Relaxed point defects in CsZn4Ga5Se9Te3 (P1)

Each is one defect in a periodic cell, named by the atoms that it adds and removes. Nearby atoms may have rearranged, and its site needn't be the most stable one. Unless it was free, the lattice is the bulk crystal's, which may come from another functional.

Cs in place of one Se atom (Cs4Ga15Se26Te9Zn12, charge +3), loosely relaxed in r2SCAN+rVV10:
66
Lattice="-6.2436 3.6033 -7.6682 5.3731 -4.8875 -7.686 -8.8544 -12.0448 7.7651" pbc="T T T"
Ga -1.945 -4.384 -11.901
Zn -3.856 0.17 -10.888
Se -1.027 -3.161 -9.986
Se -4.464 -1.565 -9.392
Ga 0.761 -4.545 -9.142
Se -5.267 -8.104 -8.847
Se -0.069 -6.555 -8.201
Ga -6.386 -1.043 -7.986
Ga -3.475 -9.379 -7.948
Cs -3.538 -4.972 -7.735
Cs 5.178 -4.908 -7.67
Zn -7.042 -7.735 -7.192
Te -6.968 -3.387 -7.019
Te 1.851 -3.354 -7.023
Te -8.034 -10.114 -6.589
Te -1.957 -1.715 -6.634
Te -2.53 -8.095 -5.879
Te -5.337 0.292 -5.931
Se -6.124 -6.536 -5.28
Se 2.7 -6.549 -5.258
Ga -0.107 -2.924 -5.276
Ga -8.892 -2.827 -5.262
Ga -6.179 -11.283 -5.238
Se -7.098 -13.456 -4.762
Ga -0.83 -9.73 -4.682
Ga -9.725 -9.648 -4.677
Se -0.978 -5.051 -4.748
Se -9.832 -4.982 -4.727
Ga -3.624 -1.263 -4.636
Se -1.799 -11.868 -4.209
Ga -4.538 -7.965 -4.211
Se -4.5 -3.416 -4.195
Se -10.557 -11.812 -4.075
Zn 0.799 -6.338 -3.702
Zn -7.929 -6.098 -3.713
Se -8.081 -1.605 -3.351
Se 0.805 -1.617 -3.374
Se -5.356 -10.081 -3.345
Zn -11.526 -4.399 -3.071
Zn -8.772 -13.133 -2.968
Zn -2.676 -4.57 -3.033
Se -2.652 0.028 -2.856
Se 0.077 -8.508 -2.815
Se -8.756 -8.398 -2.817
Zn -3.423 -11.413 -2.46
Zn -6.145 -2.921 -2.483
Se -3.685 -6.752 -2.28
Se -12.654 -6.692 -2.222
Se -4.319 -13.617 -1.72
Ga -10.43 -7.164 -1.737
Se -7.038 -5.09 -1.692
Ga -1.884 -8.12 -1.443
Se -7.869 -11.72 -1.156
Se -1.767 -3.199 -1.232
Se -2.721 -10.16 -0.511
Ga -6.142 -13.141 -0.27
Cs -11.617 -10.155 -0.319
Cs -6.107 -8.473 -0.024
Zn -3.52 -2.872 0.461
Te -9.56 -6.918 0.682
Zn -9.052 -11.926 0.899
Te -4.505 -5.232 1.078
Te -5.189 -11.693 1.76
Se -8.785 -10.183 2.487
Ga -7.115 -11.595 3.491
Zn -10.737 -9.83 4.06

Cs in place of one Se atom (Cs4Ga15Se26Te9Zn12, charge -1), relaxed in r2SCAN+rVV10:
66
Lattice="-6.2436 3.6033 -7.6682 5.3731 -4.8875 -7.686 -8.8544 -12.0448 7.7651" pbc="T T T"
Ga -1.939 -4.354 -11.985
Se -1.026 -3.129 -10.092
Se -4.455 -1.488 -9.533
Ga 0.814 -4.494 -9.317
Se -5.175 -7.966 -8.877
Se -0.045 -6.502 -8.332
Ga -6.333 -1.038 -8.114
Ga -3.63 -9.564 -8.013
Cs -3.48 -4.883 -7.783
Zn -6.986 -7.727 -7.251
Te 1.942 -3.428 -7.277
Cs -9.789 -13.21 -7.232
Te -6.959 -3.359 -7.114
Te -8.039 -10.043 -6.54
Te -1.537 -1.965 -6.378
Te -2.632 -8.12 -6.033
Te -5.317 0.201 -5.97
Ga -8.887 -2.769 -5.378
Ga -6.115 -11.279 -5.312
Se -6.084 -6.476 -5.346
Se 2.686 -6.541 -5.333
Ga 0.303 -3.394 -5.004
Se -9.798 -4.887 -4.86
Ga -0.886 -9.64 -4.801
Se -1.098 -5.364 -4.829
Se -7.117 -13.408 -4.706
Ga -3.461 -1.337 -4.72
Ga -9.647 -9.533 -4.536
Se -1.737 -11.775 -4.283
Ga -4.57 -7.988 -4.283
Se -4.474 -3.431 -4.23
Se -10.654 -11.641 -3.925
Zn -7.979 -6.112 -3.792
Zn 0.775 -6.385 -3.712
Se -5.357 -10.077 -3.358
Zn 2.039 -3.081 -3.43
Se -8.068 -1.576 -3.442
Zn -2.653 -4.661 -3.102
Zn -11.408 -4.259 -3.139
Zn -8.828 -12.985 -2.977
Se -2.601 0.024 -2.962
Se 0.072 -8.568 -2.859
Se -8.677 -8.213 -2.838
Se 1.007 -1.068 -2.598
Zn -3.388 -11.389 -2.549
Zn -6.162 -2.943 -2.54
Se -3.717 -6.807 -2.313
Se -12.489 -6.186 -2.236
Se -7.096 -5.06 -1.762
Se -4.282 -13.553 -1.72
Ga -11.027 -8.137 -1.619
Ga -1.893 -8.157 -1.497
Se -1.744 -3.205 -1.343
Se -7.874 -11.687 -1.086
Se -2.715 -10.176 -0.542
Ga -6.12 -13.12 -0.266
Cs -11.495 -10.931 -0.255
Cs -6.194 -8.481 -0.019
Zn -3.497 -2.819 0.338
Te -9.659 -6.981 0.618
Te -4.516 -5.159 0.981
Zn -8.813 -12.015 1.133
Te -5.303 -11.742 1.886
Se -8.78 -10.095 2.515
Ga -7.135 -11.315 3.851
Zn -10.707 -9.773 4.061

Cs in place of one Se atom (Cs4Ga15Se26Te9Zn12, charge -3), loosely relaxed in r2SCAN+rVV10:
66
Lattice="-6.2436 3.6033 -7.6682 5.3731 -4.8875 -7.686 -8.8544 -12.0448 7.7651" pbc="T T T"
Cs -0.876 -1.349 -15.28
Ga -2.131 -4.476 -11.342
Zn -3.508 0.721 -10.371
Cs -0.995 -1.85 -9.905
Ga 0.382 -4.781 -9.568
Se -4.455 -1.447 -9.521
Se -5.237 -8.143 -8.872
Se -0.087 -6.826 -8.2
Ga -6.193 -1.024 -7.866
Cs -3.4 -5.036 -7.783
Te 1.754 -3.369 -7.276
Zn -6.932 -7.928 -7.11
Te -6.862 -3.446 -7.046
Te -1.913 -1.569 -6.553
Te -7.85 -10.246 -6.352
Te -2.583 -8.268 -5.923
Te -5.437 0.259 -5.705
Se 2.739 -6.51 -5.388
Ga 0.032 -2.85 -5.402
Ga -8.877 -3.062 -5.324
Se -6.077 -6.593 -5.231
Ga -9.888 -9.485 -5.015
Se -0.957 -4.967 -4.857
Se -9.903 -5.158 -4.809
Ga -0.732 -9.742 -4.696
Ga -3.597 -1.236 -4.593
Se -7.264 -13.621 -4.538
Ga -4.943 -12.296 -4.536
Se -10.653 -11.609 -4.318
Se -4.378 -3.473 -4.191
Se -1.729 -11.82 -4.092
Ga -4.531 -8.075 -4.143
Zn 0.901 -6.171 -3.882
Zn -7.922 -11.414 -3.73
Zn -8.026 -6.259 -3.733
Se 0.789 -1.597 -3.474
Se -8.087 -2.023 -3.4
Se -5.426 -9.922 -3
Se -8.96 -8.438 -3.044
Zn -11.504 -4.569 -3.04
Zn -2.525 -4.569 -3.031
Se 0.183 -8.406 -2.916
Se -2.5 -0.219 -2.738
Zn -6.096 -3.141 -2.502
Zn -3.483 -11.378 -2.364
Se -3.513 -6.776 -2.302
Se -12.68 -6.721 -2.348
Se -7.023 -5.283 -1.754
Se -4.433 -13.594 -1.589
Ga -10.841 -8.093 -1.59
Ga -1.742 -8.178 -1.458
Se -1.649 -3.281 -1.168
Se -7.908 -11.321 -1.144
Se -11.715 -10.103 -0.589
Ga -6.423 -13.057 -0.351
Se -2.549 -10.206 -0.449
Ga -8.898 -4.703 -0.375
Cs -6.213 -8.34 0.072
Te -9.733 -6.986 0.429
Zn -9.796 -11.22 0.471
Zn -3.459 -2.863 0.453
Te -4.411 -5.282 1.068
Te -5.433 -11.555 1.574
Se -9 -10.131 2.498
Ga -7.304 -11.538 3.4
Zn -10.883 -10.027 4.245

Cs in place of one Se atom (Cs4Ga15Se26Te9Zn12, charge +2, atomic moments summing to 0.6 μB), loosely relaxed in r2SCAN+rVV10:
66
Lattice="-6.2436 3.6033 -7.6682 5.3731 -4.8875 -7.686 -8.8544 -12.0448 7.7651" pbc="T T T"
Ga -1.921 -4.392 -11.93
Zn -3.864 0.17 -10.895
Se -1.027 -3.176 -10.003
Se -4.47 -1.578 -9.41
Ga 0.765 -4.552 -9.151
Se -5.254 -8.083 -8.817
Se -0.069 -6.562 -8.204
Ga -6.376 -1.045 -7.989
Ga -3.522 -9.462 -7.912
Cs -3.537 -5.002 -7.735
Cs 5.199 -4.891 -7.687
Zn -7.03 -7.74 -7.165
Te -6.963 -3.387 -7.019
Te 1.857 -3.367 -7.037
Te -8.028 -10.111 -6.569
Te -1.964 -1.722 -6.648
Te -5.301 0.328 -5.971
Te -2.53 -8.12 -5.867
Se 2.704 -6.562 -5.267
Se -6.11 -6.54 -5.25
Ga -0.107 -2.943 -5.297
Ga -8.895 -2.842 -5.26
Ga -6.155 -11.276 -5.218
Se -7.11 -13.449 -4.757
Se -0.988 -5.068 -4.758
Ga -0.836 -9.751 -4.667
Se -9.822 -4.991 -4.741
Ga -3.627 -1.26 -4.65
Ga -9.7 -9.634 -4.64
Se -1.758 -11.894 -4.163
Ga -4.528 -7.981 -4.189
Se -4.502 -3.411 -4.186
Se -10.573 -11.818 -4.095
Zn 0.794 -6.354 -3.712
Zn -7.946 -6.19 -3.688
Se -8.069 -1.604 -3.362
Se 0.783 -1.637 -3.411
Se -5.355 -10.077 -3.298
Zn -8.789 -13.128 -2.983
Zn -2.675 -4.578 -3.033
Zn -11.517 -4.468 -3.005
Se -2.652 0.027 -2.869
Se 0.084 -8.518 -2.808
Se -8.779 -8.443 -2.78
Zn -3.415 -11.418 -2.453
Zn -6.16 -2.951 -2.468
Se -3.676 -6.753 -2.259
Se -12.728 -6.774 -2.195
Ga -10.298 -6.717 -1.903
Se -4.337 -13.615 -1.707
Se -7.054 -5.103 -1.679
Ga -1.877 -8.133 -1.433
Se -7.887 -11.725 -1.164
Se -1.77 -3.207 -1.228
Se -2.713 -10.165 -0.493
Cs -11.517 -9.957 -0.498
Ga -6.155 -13.127 -0.259
Cs -6.145 -8.471 -0.005
Zn -3.527 -2.888 0.462
Te -9.596 -6.934 0.742
Zn -9.099 -11.904 0.877
Te -4.511 -5.247 1.083
Te -5.199 -11.71 1.775
Se -8.815 -10.182 2.465
Ga -7.135 -11.573 3.507
Zn -10.74 -9.814 4.052

Cs in place of one Se atom (Cs4Ga15Se26Te9Zn12, charge -2, atomic moments summing to 0.6 μB), loosely relaxed in r2SCAN+rVV10:
66
Lattice="-6.2436 3.6033 -7.6682 5.3731 -4.8875 -7.686 -8.8544 -12.0448 7.7651" pbc="T T T"
Cs -0.885 -1.289 -15.299
Ga -1.714 -4.625 -11.561
Zn -3.539 0.743 -10.382
Cs -1.074 -1.829 -9.962
Ga 0.344 -4.78 -9.503
Se -4.451 -1.456 -9.526
Se -5.24 -8.12 -8.878
Se -0.028 -6.798 -8.16
Ga -6.231 -1.066 -7.949
Cs -3.431 -5.034 -7.745
Te 1.712 -3.369 -7.298
Zn -6.931 -7.912 -7.103
Te -6.882 -3.434 -7.024
Te -1.88 -1.622 -6.608
Te -7.857 -10.237 -6.368
Te -2.607 -8.267 -5.902
Te -5.284 0.242 -5.89
Ga 0.031 -2.872 -5.379
Ga -8.874 -2.993 -5.288
Se 2.883 -6.679 -5.197
Se -6.079 -6.576 -5.226
Ga -9.884 -9.456 -5.019
Se -9.876 -5.095 -4.774
Se -0.908 -5.009 -4.837
Ga -0.782 -9.741 -4.664
Ga -3.554 -1.303 -4.661
Se -7.324 -13.618 -4.551
Ga -4.958 -12.298 -4.543
Se -10.717 -11.565 -4.356
Se -4.389 -3.489 -4.189
Se -1.752 -11.836 -4.092
Ga -4.553 -8.065 -4.127
Zn -7.889 -11.381 -3.771
Zn 0.922 -6.244 -3.823
Zn -8.013 -6.245 -3.718
Se 0.751 -1.577 -3.474
Se -8.043 -1.916 -3.351
Se -5.428 -9.933 -2.998
Se -8.961 -8.421 -3.041
Zn -11.519 -4.568 -3.022
Zn -2.52 -4.593 -3.037
Se 0.159 -8.442 -2.868
Se -2.671 -0.178 -2.757
Zn -6.069 -3.14 -2.458
Zn -3.483 -11.382 -2.357
Se -3.53 -6.772 -2.285
Se -12.687 -6.721 -2.346
Se -7.035 -5.247 -1.732
Se -4.449 -13.605 -1.605
Ga -10.842 -8.083 -1.587
Ga -1.775 -8.187 -1.429
Se -7.94 -11.356 -1.173
Se -1.66 -3.255 -1.187
Se -11.719 -10.1 -0.603
Ga -6.42 -13.042 -0.361
Se -2.568 -10.217 -0.429
Ga -8.924 -4.692 -0.356
Cs -6.228 -8.321 0.054
Te -9.733 -6.982 0.431
Zn -9.81 -11.232 0.455
Zn -3.387 -2.889 0.526
Te -4.433 -5.26 1.109
Te -5.442 -11.549 1.576
Se -9.043 -10.144 2.497
Ga -7.318 -11.522 3.395
Zn -10.925 -9.993 4.219

Cs in place of one Te atom (Cs4Ga15Se27Te8Zn12, charge +1), loosely relaxed in r2SCAN+rVV10:
66
Lattice="-6.2436 3.6033 -7.6682 5.3731 -4.8875 -7.686 -8.8544 -12.0448 7.7651" pbc="T T T"
Ga -1.871 -4.453 -11.949
Zn -3.46 0.624 -10.2
Se -1.02 -3.294 -9.971
Se -4.392 -1.532 -9.43
Ga 0.852 -4.585 -9.179
Se -5.212 -8.029 -8.976
Se 0.006 -6.607 -8.235
Ga -6.242 -1.012 -8.006
Ga -3.655 -9.524 -7.885
Cs -3.413 -4.886 -7.731
Cs -8.08 -9.81 -7.606
Zn -6.72 -6.912 -7.481
Te -6.949 -3.361 -7.062
Te 1.984 -3.431 -7.087
Te -1.823 -1.664 -6.656
Te -2.574 -8.116 -5.922
Te -5.247 0.307 -5.94
Se 2.782 -6.594 -5.297
Ga -8.879 -2.864 -5.278
Ga 0.041 -2.884 -5.346
Se -6.262 -6.628 -5.172
Se -9.84 -5.005 -4.802
Se -0.911 -5.006 -4.822
Se -7.211 -13.452 -4.746
Ga -6.873 -11.071 -4.665
Ga -0.81 -9.696 -4.695
Ga -3.528 -1.292 -4.717
Ga -9.265 -10.006 -4.288
Se -1.776 -11.831 -4.216
Ga -4.517 -7.957 -4.206
Se -4.483 -3.414 -4.204
Se -10.612 -11.959 -4.071
Zn 0.901 -6.196 -3.743
Zn -8.15 -6.206 -3.573
Se 0.9 -1.635 -3.472
Se -8.054 -1.652 -3.375
Se -5.358 -9.94 -3.135
Zn -11.529 -4.51 -3.138
Zn -2.592 -4.524 -3.114
Zn -8.85 -13.23 -2.934
Se 0.082 -8.395 -2.87
Se -2.586 0.022 -2.931
Zn -3.479 -11.391 -2.567
Se -8.809 -8.361 -2.553
Zn -6.152 -3.007 -2.462
Se -12.52 -6.77 -2.448
Se -3.711 -6.638 -2.317
Se -4.458 -13.567 -1.882
Se -7.155 -5.135 -1.63
Ga -1.888 -7.959 -1.535
Ga -10.826 -8.043 -1.277
Se -7.898 -11.776 -1.181
Se -1.709 -3.238 -1.242
Se -2.698 -10.037 -0.61
Se -11.616 -10.146 -0.473
Ga -6.17 -13.127 -0.247
Cs 0.009 -0.16 -0.156
Cs -6.285 -8.511 0.132
Zn -9.673 -11.358 0.458
Zn -3.458 -2.914 0.451
Te -10.126 -6.721 0.928
Te -4.495 -5.26 1.063
Te -4.91 -11.957 1.801
Se -8.727 -10.18 2.369
Ga -7.069 -11.666 3.312
Zn -10.707 -9.847 3.847

Cs in place of one Te atom (Cs4Ga15Se27Te8Zn12, charge +3), relaxed in r2SCAN+rVV10:
66
Lattice="-6.2436 3.6033 -7.6682 5.3731 -4.8875 -7.686 -8.8544 -12.0448 7.7651" pbc="T T T"
Ga -1.893 -4.441 -11.964
Zn -3.63 0.636 -10.232
Se -1.087 -3.28 -9.976
Se -4.406 -1.508 -9.426
Ga 0.819 -4.555 -9.204
Se -5.363 -8.305 -8.804
Se -0.007 -6.585 -8.257
Ga -3.223 -8.904 -8.223
Ga -6.257 -0.999 -7.993
Cs -3.483 -4.894 -7.716
Te 1.944 -3.357 -7.137
Zn -7.014 -7.775 -6.99
Te -6.881 -3.35 -7.022
Te -1.83 -1.627 -6.74
Te -7.883 -10.184 -6.265
Te -2.487 -8.133 -5.877
Te -5.24 0.336 -5.933
Ga 0.011 -2.845 -5.391
Se 2.781 -6.563 -5.303
Ga -8.828 -2.845 -5.313
Se -6.078 -6.485 -5.191
Se -0.88 -4.986 -4.852
Se -9.79 -4.998 -4.846
Ga -9.906 -9.734 -4.729
Ga -0.662 -9.728 -4.669
Ga -3.487 -1.242 -4.748
Se -7.14 -13.454 -4.637
Se -4.353 -3.411 -4.257
Se -1.673 -11.851 -4.198
Ga -4.482 -7.893 -4.167
Se -10.781 -11.861 -4.143
Ga -6.935 -11.18 -3.947
Zn 0.901 -6.197 -3.746
Zn -8.025 -6.143 -3.721
Se 0.771 -1.57 -3.475
Se -8.024 -1.673 -3.376
Zn -11.438 -4.601 -3.152
Se -5.085 -9.993 -3.111
Zn -2.502 -4.518 -3.084
Zn -9.054 -13.243 -3.049
Se -8.857 -8.394 -2.875
Se -2.584 -0.007 -2.882
Se 0.191 -8.437 -2.848
Zn -5.989 -2.905 -2.583
Zn -3.214 -11.523 -2.357
Se -12.627 -6.713 -2.382
Se -3.525 -6.716 -2.283
Ga -11.011 -8.362 -1.97
Se -4.277 -13.625 -1.702
Se -6.978 -5.143 -1.745
Se -7.949 -11.71 -1.415
Ga -1.744 -8.126 -1.43
Se -1.668 -3.182 -1.24
Se -2.57 -10.182 -0.459
Se -11.644 -10.042 -0.505
Ga -6.22 -13.111 -0.403
Cs 0.019 -0.032 -0.056
Cs -6.055 -8.45 -0.004
Zn -9.715 -11.322 0.395
Zn -3.431 -2.851 0.418
Te -4.428 -5.219 1.032
Cs -9.75 -6.918 1.204
Te -5.27 -11.704 1.652
Se -8.881 -10.103 2.34
Ga -7.28 -11.573 3.325
Zn -10.704 -9.855 4.066

Cs in place of one Te atom (Cs4Ga15Se27Te8Zn12, charge -1), loosely relaxed in r2SCAN+rVV10:
66
Lattice="-6.2436 3.6033 -7.6682 5.3731 -4.8875 -7.686 -8.8544 -12.0448 7.7651" pbc="T T T"
Ga -1.854 -4.368 -11.892
Zn -3.377 0.747 -10.12
Se -0.975 -3.064 -10.027
Se -4.367 -1.428 -9.369
Ga 0.712 -4.524 -9.102
Se -5.262 -8.235 -8.826
Se -0.095 -6.563 -8.142
Ga -6.25 -0.933 -7.964
Cs -3.524 -5.077 -7.675
Zn -6.987 -7.748 -7.184
Te 1.92 -3.351 -7.048
Te -6.913 -3.283 -7.015
Te -8.075 -10.043 -6.64
Te -1.975 -1.799 -6.625
Te -2.709 -8.449 -6.11
Te -5.234 0.403 -5.915
Ga -5.786 -11.054 -5.653
Se -6.086 -6.495 -5.278
Se 2.785 -6.521 -5.253
Ga -0.006 -2.861 -5.287
Ga -8.871 -2.797 -5.244
Se -7.014 -13.221 -4.872
Se -0.926 -5.003 -4.765
Se -9.794 -4.942 -4.754
Ga -9.702 -9.686 -4.681
Ga -0.869 -9.59 -4.701
Ga -3.599 -1.249 -4.627
Ga -4.448 -7.946 -4.268
Se -10.646 -11.807 -4.125
Se -1.731 -11.737 -4.069
Se -4.53 -3.371 -4.038
Zn -7.94 -6.184 -3.687
Zn 0.919 -6.136 -3.671
Zn -5.553 -14.584 -3.58
Se -5.4 -9.989 -3.404
Se 0.879 -1.7 -3.36
Se -8.027 -1.6 -3.33
Zn -8.684 -12.893 -3.128
Zn -11.532 -4.496 -3.067
Zn -2.56 -4.431 -3.047
Se -8.768 -8.391 -2.914
Se 0.183 -8.389 -2.875
Se -2.72 0.075 -2.803
Zn -3.531 -11.317 -2.477
Se -3.507 -6.654 -2.396
Zn -6.268 -3.134 -2.278
Se -4.431 -13.509 -1.708
Ga -1.744 -8.022 -1.485
Ga -10.628 -7.586 -1.546
Se -7.315 -5.276 -1.546
Se -1.715 -3.13 -1.174
Se -7.983 -11.624 -1.136
Se -2.551 -10.088 -0.587
Se -11.483 -9.803 -0.542
Ga -6.287 -13.046 -0.263
Cs -5.442 -8.476 -0.307
Ga -9.758 -5.429 -0.298
Zn -9.897 -11.472 0.395
Zn -3.494 -2.822 0.498
Cs -8.506 -8.177 0.935
Te -4.483 -5.184 1.099
Te -5.269 -11.691 1.763
Se -9.208 -10.713 2.637
Ga -7.222 -11.658 3.478
Se -6.451 -10.252 5.264
Cs -8.788 -12.014 7.666

Cs in place of one Te atom (Cs4Ga15Se27Te8Zn12, charge -3), loosely relaxed in r2SCAN+rVV10:
66
Lattice="-6.2436 3.6033 -7.6682 5.3731 -4.8875 -7.686 -8.8544 -12.0448 7.7651" pbc="T T T"
Ga -1.857 -4.4 -11.939
Zn -3.45 0.707 -10.17
Se -1.074 -3.164 -9.987
Se -4.427 -1.494 -9.449
Ga 0.722 -4.523 -9.127
Se -5.221 -8.016 -8.929
Se -0.057 -6.58 -8.204
Ga -6.258 -1.003 -7.981
Cs -3.533 -5.014 -7.722
Zn -6.88 -7.809 -7.191
Te 1.907 -3.321 -7.093
Te -6.927 -3.338 -7.011
Te -8.015 -10.059 -6.558
Te -1.941 -1.753 -6.635
Te -2.6 -8.177 -5.992
Te -5.253 0.371 -5.956
Ga -5.725 -11.47 -5.801
Se 2.781 -6.548 -5.303
Ga 0.007 -2.83 -5.299
Se -6.096 -6.536 -5.24
Ga -8.898 -2.845 -5.24
Se -0.915 -4.989 -4.837
Se -7.261 -13.403 -4.717
Ga -0.887 -9.62 -4.732
Se -9.799 -4.968 -4.701
Ga -3.574 -1.233 -4.665
Ga -9.65 -9.643 -4.601
Se -10.689 -11.78 -4.156
Se -1.764 -11.762 -4.168
Ga -4.488 -8.019 -4.227
Se -4.463 -3.38 -4.143
Zn 0.876 -6.197 -3.743
Zn -5.584 -14.606 -3.581
Zn -7.953 -6.254 -3.616
Se -5.424 -10.026 -3.383
Se -7.994 -1.624 -3.375
Se 0.838 -1.61 -3.409
Zn -2.545 -4.491 -3.092
Zn -8.852 -12.948 -3.022
Zn -11.556 -4.457 -3.019
Se 0.207 -8.429 -2.915
Se -9.082 -8.259 -2.793
Se -2.698 0.035 -2.81
Zn -3.551 -11.324 -2.543
Se -3.47 -6.688 -2.374
Zn -6.162 -3.114 -2.395
Se -4.477 -13.499 -1.707
Se -7.107 -5.179 -1.633
Ga -1.713 -8.092 -1.505
Se -1.698 -3.177 -1.215
Se -8.063 -11.601 -1.129
Ga -11.027 -7.444 -0.976
Se -2.47 -10.181 -0.63
Se -11.692 -10.051 -0.5
Ga -6.325 -12.981 -0.285
Cs -5.271 -8.566 -0.24
Ga -9.456 -5.092 -0.192
Cs -15.018 -8.374 0.039
Zn -9.948 -11.405 0.442
Zn -3.482 -2.859 0.446
Cs -8.366 -8.059 0.572
Te -4.481 -5.208 1.08
Te -5.291 -11.707 1.765
Se -9.179 -10.436 2.547
Ga -7.27 -11.524 3.451
Se -6.628 -10.12 5.256

Cs in place of one Te atom (Cs4Ga15Se27Te8Zn12, charge +2, atomic moments summing to 0.6 μB), loosely relaxed in r2SCAN+rVV10:
66
Lattice="-6.2436 3.6033 -7.6682 5.3731 -4.8875 -7.686 -8.8544 -12.0448 7.7651" pbc="T T T"
Ga -1.876 -4.436 -11.951
Zn -3.579 0.647 -10.236
Se -1.068 -3.27 -9.966
Se -4.396 -1.498 -9.428
Ga 0.826 -4.552 -9.176
Se -5.326 -8.246 -8.841
Ga -3.225 -8.92 -8.218
Se -0.008 -6.591 -8.245
Ga -6.251 -0.994 -7.993
Cs -3.477 -4.89 -7.718
Zn -7.034 -7.74 -7.051
Te 1.959 -3.405 -7.089
Te -6.883 -3.345 -7.035
Te -1.846 -1.644 -6.696
Te -7.926 -10.133 -6.571
Te -2.482 -8.133 -5.884
Te -5.24 0.34 -5.94
Ga 0.021 -2.85 -5.369
Se 2.784 -6.575 -5.294
Ga -8.823 -2.852 -5.308
Se -6.075 -6.496 -5.221
Ga -9.748 -9.78 -4.77
Se -9.784 -5.003 -4.841
Se -0.886 -4.987 -4.833
Se -7.166 -13.436 -4.689
Ga -0.683 -9.744 -4.668
Ga -3.499 -1.233 -4.72
Se -1.679 -11.866 -4.18
Ga -4.493 -7.921 -4.173
Se -4.371 -3.402 -4.24
Se -10.718 -11.863 -4.127
Ga -7.193 -11.051 -4.013
Zn -8.014 -6.167 -3.734
Zn 0.905 -6.195 -3.74
Se 0.796 -1.577 -3.458
Se -8.015 -1.671 -3.377
Se -5.118 -10.024 -3.234
Zn -11.433 -4.604 -3.14
Zn -2.513 -4.511 -3.076
Zn -8.962 -13.22 -3.01
Se -8.798 -8.406 -2.868
Se 0.173 -8.429 -2.856
Se -2.59 0.014 -2.871
Zn -6.003 -2.924 -2.557
Zn -3.283 -11.494 -2.374
Se -12.593 -6.731 -2.372
Se -3.547 -6.69 -2.304
Ga -10.956 -8.372 -1.973
Se -4.32 -13.615 -1.711
Se -6.979 -5.158 -1.745
Ga -1.771 -8.092 -1.45
Se -7.948 -11.769 -1.248
Se -1.675 -3.179 -1.229
Se -2.596 -10.133 -0.496
Se -11.599 -10.047 -0.499
Ga -6.213 -13.137 -0.32
Cs -6.061 -8.518 -0.05
Zn -3.44 -2.868 0.435
Zn -9.684 -11.357 0.455
Te -4.436 -5.244 1.038
Cs -9.811 -6.915 1.248
Te -5.229 -11.736 1.705
Se -8.89 -10.104 2.391
Ga -7.264 -11.572 3.334
Zn -10.767 -9.8 4.06
Cs -8.818 -12.073 7.702

Cs in place of one Te atom (Cs4Ga15Se27Te8Zn12, charge -2, atomic moments summing to 0.6 μB), loosely relaxed in r2SCAN+rVV10:
66
Lattice="-6.2436 3.6033 -7.6682 5.3731 -4.8875 -7.686 -8.8544 -12.0448 7.7651" pbc="T T T"
Ga -1.841 -4.376 -11.903
Zn -3.389 0.719 -10.141
Se -1.007 -3.103 -10.002
Se -4.385 -1.464 -9.392
Ga 0.722 -4.53 -9.112
Se -5.245 -8.159 -8.865
Se -0.078 -6.572 -8.168
Ga -6.248 -0.962 -7.966
Cs -3.538 -5.06 -7.698
Zn -6.948 -7.771 -7.191
Te 1.918 -3.345 -7.07
Te -6.922 -3.299 -6.998
Te -8.037 -10.052 -6.605
Te -1.962 -1.823 -6.64
Te -2.662 -8.309 -6.038
Te -5.23 0.396 -5.931
Ga -5.727 -11.167 -5.634
Se -6.09 -6.51 -5.263
Se 2.791 -6.534 -5.264
Ga 0.004 -2.864 -5.289
Ga -8.886 -2.808 -5.224
Se -7.096 -13.286 -4.809
Se -0.909 -5.019 -4.794
Ga -9.682 -9.668 -4.667
Ga -0.882 -9.592 -4.694
Se -9.805 -4.944 -4.722
Ga -3.569 -1.238 -4.649
Ga -4.472 -7.968 -4.233
Se -10.654 -11.8 -4.148
Se -1.767 -11.739 -4.115
Se -4.483 -3.371 -4.095
Zn -7.946 -6.204 -3.663
Zn 0.91 -6.178 -3.686
Zn -5.554 -14.594 -3.581
Se 0.879 -1.683 -3.382
Se -5.434 -9.973 -3.341
Se -7.997 -1.604 -3.34
Zn -8.741 -12.925 -3.099
Zn -2.542 -4.455 -3.075
Zn -11.565 -4.475 -3.043
Se 0.187 -8.414 -2.864
Se -8.881 -8.343 -2.875
Se -2.705 0.06 -2.803
Zn -3.55 -11.3 -2.493
Se -3.5 -6.651 -2.374
Zn -6.197 -3.128 -2.34
Se -4.438 -13.501 -1.71
Se -7.186 -5.224 -1.602
Ga -1.743 -8.035 -1.477
Ga -10.758 -7.495 -1.381
Se -1.7 -3.15 -1.193
Se -8.01 -11.634 -1.137
Se -2.532 -10.111 -0.59
Se -11.558 -9.911 -0.533
Ga -6.29 -13.026 -0.269
Cs -5.392 -8.456 -0.25
Ga -9.569 -5.291 -0.239
Cs -14.997 -8.389 0.007
Zn -9.937 -11.49 0.379
Zn -3.478 -2.824 0.474
Cs -8.521 -8.205 0.809
Te -4.479 -5.17 1.113
Te -5.278 -11.684 1.76
Se -9.229 -10.691 2.601
Ga -7.24 -11.618 3.461
Se -6.548 -10.196 5.244
